Relaxed surfaces of Re10Ga11Si9 (P4)

Miller indices refer to the conventional cell with roughly a = 7.1 Å, c = 8.1 Å. A slab's termination, or an adsorbate's site, needn't be the most stable one. Unless it was free, the lattice is the bulk crystal's, which may come from another functional.

A (001) slab (11 Ga, 10 Re and 9 Si atoms), relaxed in RPBE with the first 15 atoms held:
30
Lattice="7.2147 0 0 0 7.2147 0 0 0 21.3182" pbc="T T F"
Ga 2.18 0.72 6.013
Ga 6.495 2.18 6.013
Ga 3.607 3.607 6.012
Ga 0.72 5.035 6.013
Ga 5.035 6.495 6.013
Re 0 0 7.476
Re 4.328 1.445 7.543
Re 1.445 2.887 7.543
Re 5.769 4.328 7.543
Re 2.887 5.769 7.543
Si 2.169 0.722 8.722
Si 6.493 2.169 8.722
Si 3.607 3.607 8.737
Si 0.722 5.046 8.722
Si 5.046 6.493 8.722
Ga 0 0 10.051
Si 4.347 1.438 10.071
Si 1.438 2.867 10.071
Si 5.777 4.347 10.071
Si 2.867 5.777 10.071
Re 3.607 3.607 11.186
Re 2.215 0.752 11.257
Re 6.463 2.215 11.257
Re 0.752 5 11.257
Re 5 6.463 11.257
Ga 0 0 12.7
Ga 4.322 1.469 12.78
Ga 1.469 2.893 12.78
Ga 5.746 4.322 12.78
Ga 2.893 5.746 12.78

A (001) slab with C added as an adsorbate (1 C, 11 Ga, 10 Re and 9 Si atoms), relaxed in RPBE with the first 15 atoms held:
31
Lattice="7.2147 0 0 0 7.2147 0 0 0 21.3182" pbc="T T F"
Ga 2.18 0.72 6.013
Ga 6.495 2.18 6.013
Ga 3.607 3.607 6.012
Ga 0.72 5.035 6.013
Ga 5.035 6.495 6.013
Re 0 0 7.476
Re 4.328 1.445 7.543
Re 1.445 2.887 7.543
Re 5.769 4.328 7.543
Re 2.887 5.769 7.543
Si 2.169 0.722 8.722
Si 6.493 2.169 8.722
Si 3.607 3.607 8.737
Si 0.722 5.046 8.722
Si 5.046 6.493 8.722
Ga 0 0 10.05
Si 4.338 1.441 10.068
Si 1.482 2.849 10.094
Si 5.733 4.366 10.094
Si 2.877 5.774 10.068
Re 3.607 3.607 11.239
Re 2.213 0.739 11.261
Re 6.508 2.261 11.272
Re 0.707 4.954 11.272
Re 5.002 6.475 11.261
Ga 0 0 12.674
Ga 4.369 1.495 12.727
Ga 2.846 5.72 12.727
C 0 3.607 12.753
Ga 1.708 2.646 13.145
Ga 5.507 4.569 13.145

A (001) slab with C added as an adsorbate (1 C, 11 Ga, 10 Re and 9 Si atoms), relaxed in RPBE with the first 15 atoms held:
31
Lattice="7.2147 0 0 0 7.2147 0 0 0 21.3182" pbc="T T F"
Ga 4.325 1.463 6.008
Ga 1.463 2.89 6.008
Ga 5.752 4.325 6.008
Ga 2.89 5.752 6.008
Ga 0 0 6.085
Re 2.211 0.74 7.51
Re 6.475 2.211 7.51
Re 3.607 3.607 7.54
Re 0.74 5.004 7.51
Re 5.004 6.475 7.51
Ga 0 0 8.742
Si 4.348 1.439 8.715
Si 1.439 2.866 8.715
Si 5.776 4.348 8.715
Si 2.866 5.776 8.715
Si 3.606 3.61 10.039
Si 2.216 0.698 10.082
Si 6.452 2.19 10.12
Si 0.727 5.032 10.081
Si 5.039 6.497 10.055
Re 4.308 1.453 11.198
Re 1.424 2.831 11.237
Re 5.767 4.365 11.174
Re 2.889 5.754 11.224
Re 0.034 0.044 11.37
C 0.731 1.449 12.726
Ga 3.705 3.545 12.717
Ga 5.093 6.57 12.729
Ga 0.788 5.046 12.798
Ga 2.515 0.563 13.073
Ga 6.97 2.868 13.82

A (001) slab (11 Ga, 10 Re and 9 Si atoms), relaxed in RPBE with the first 15 atoms held:
30
Lattice="7.2147 0 0 0 7.2147 0 0 0 21.3182" pbc="T T F"
Ga 4.325 1.463 6.008
Ga 1.463 2.89 6.008
Ga 5.752 4.325 6.008
Ga 2.89 5.752 6.008
Ga 0 0 6.085
Re 2.211 0.74 7.51
Re 6.475 2.211 7.51
Re 3.607 3.607 7.54
Re 0.74 5.004 7.51
Re 5.004 6.475 7.51
Ga 0 0 8.742
Si 4.348 1.439 8.715
Si 1.439 2.866 8.715
Si 5.776 4.348 8.715
Si 2.866 5.776 8.715
Si 3.607 3.607 10.04
Si 2.168 0.72 10.064
Si 6.495 2.168 10.065
Si 0.72 5.047 10.064
Si 5.047 6.494 10.064
Re 4.314 1.451 11.202
Re 1.451 2.9 11.202
Re 5.763 4.314 11.202
Re 2.9 5.763 11.201
Re 0 0 11.36
Ga 2.199 0.722 12.772
Ga 6.491 2.198 12.773
Ga 3.607 3.608 12.786
Ga 0.723 5.014 12.772
Ga 5.015 6.493 12.772

A (001) slab with O added as an adsorbate (11 Ga, 1 O, 10 Re and 9 Si atoms), relaxed in RPBE with the first 15 atoms held:
31
Lattice="7.2147 0 0 0 7.2147 0 0 0 21.3182" pbc="T T F"
Ga 4.325 1.463 6.008
Ga 1.463 2.89 6.008
Ga 5.752 4.325 6.008
Ga 2.89 5.752 6.008
Ga 0 0 6.085
Re 2.211 0.74 7.51
Re 6.475 2.211 7.51
Re 3.607 3.607 7.54
Re 0.74 5.004 7.51
Re 5.004 6.475 7.51
Ga 0 0 8.742
Si 4.348 1.439 8.715
Si 1.439 2.866 8.715
Si 5.776 4.348 8.715
Si 2.866 5.776 8.715
Si 3.607 3.607 10.029
Si 2.173 0.71 10.087
Si 6.488 2.163 10.074
Si 0.727 5.051 10.074
Si 5.042 6.505 10.087
Re 4.317 1.47 11.23
Re 1.449 2.896 11.153
Re 5.766 4.318 11.153
Re 2.898 5.745 11.23
Re 0 0 11.415
Ga 3.607 3.607 12.741
Ga 2.208 0.711 12.817
Ga 5.007 6.504 12.817
Ga 6.604 2.259 12.855
Ga 0.61 4.954 12.854
O 7.207 3.61 14.045

A (001) slab with O added as an adsorbate (11 Ga, 1 O, 10 Re and 9 Si atoms), relaxed in RPBE with the first 15 atoms held:
31
Lattice="7.2147 0 0 0 7.2147 0 0 0 21.3182" pbc="T T F"
Ga 2.18 0.72 6.013
Ga 6.495 2.18 6.013
Ga 3.607 3.607 6.012
Ga 0.72 5.035 6.013
Ga 5.035 6.495 6.013
Re 0 0 7.476
Re 4.328 1.445 7.543
Re 1.445 2.887 7.543
Re 5.769 4.328 7.543
Re 2.887 5.769 7.543
Si 2.169 0.722 8.722
Si 6.493 2.169 8.722
Si 3.607 3.607 8.737
Si 0.722 5.046 8.722
Si 5.046 6.493 8.722
Si 4.355 1.432 10.078
Si 1.43 2.867 10.064
Si 5.772 4.351 10.093
Si 2.884 5.765 10.073
Ga 7.185 7.208 10.08
Re 2.2 0.749 11.189
Re 3.593 3.575 11.161
Re 6.455 2.244 11.295
Re 0.797 4.989 11.265
Re 4.981 6.451 11.357
Ga 0.063 0.016 12.749
Ga 4.258 1.473 12.81
Ga 1.491 2.883 12.807
Ga 5.762 4.317 12.805
Ga 2.844 5.747 12.788
O 3.248 2.915 13.643

A (001) slab with O added as an adsorbate (11 Ga, 1 O, 10 Re and 9 Si atoms), relaxed in RPBE with the first 15 atoms held:
31
Lattice="7.2147 0 0 0 7.2147 0 0 0 21.3182" pbc="T T F"
Ga 2.18 0.72 6.013
Ga 6.495 2.18 6.013
Ga 3.607 3.607 6.012
Ga 0.72 5.035 6.013
Ga 5.035 6.495 6.013
Re 0 0 7.476
Re 4.328 1.445 7.543
Re 1.445 2.887 7.543
Re 5.769 4.328 7.543
Re 2.887 5.769 7.543
Si 2.169 0.722 8.722
Si 6.493 2.169 8.722
Si 3.607 3.607 8.737
Si 0.722 5.046 8.722
Si 5.046 6.493 8.722
Ga 0 0 10.076
Si 4.351 1.428 10.085
Si 1.428 2.864 10.085
Si 5.786 4.351 10.085
Si 2.864 5.786 10.085
Re 3.607 3.607 11.136
Re 2.216 0.783 11.285
Re 6.432 2.216 11.285
Re 0.783 4.998 11.285
Re 4.998 6.432 11.285
Ga 0 0 12.713
Ga 4.28 1.561 12.839
Ga 1.561 2.935 12.839
Ga 5.654 4.28 12.839
Ga 2.935 5.654 12.839
O 3.607 3.607 13.503
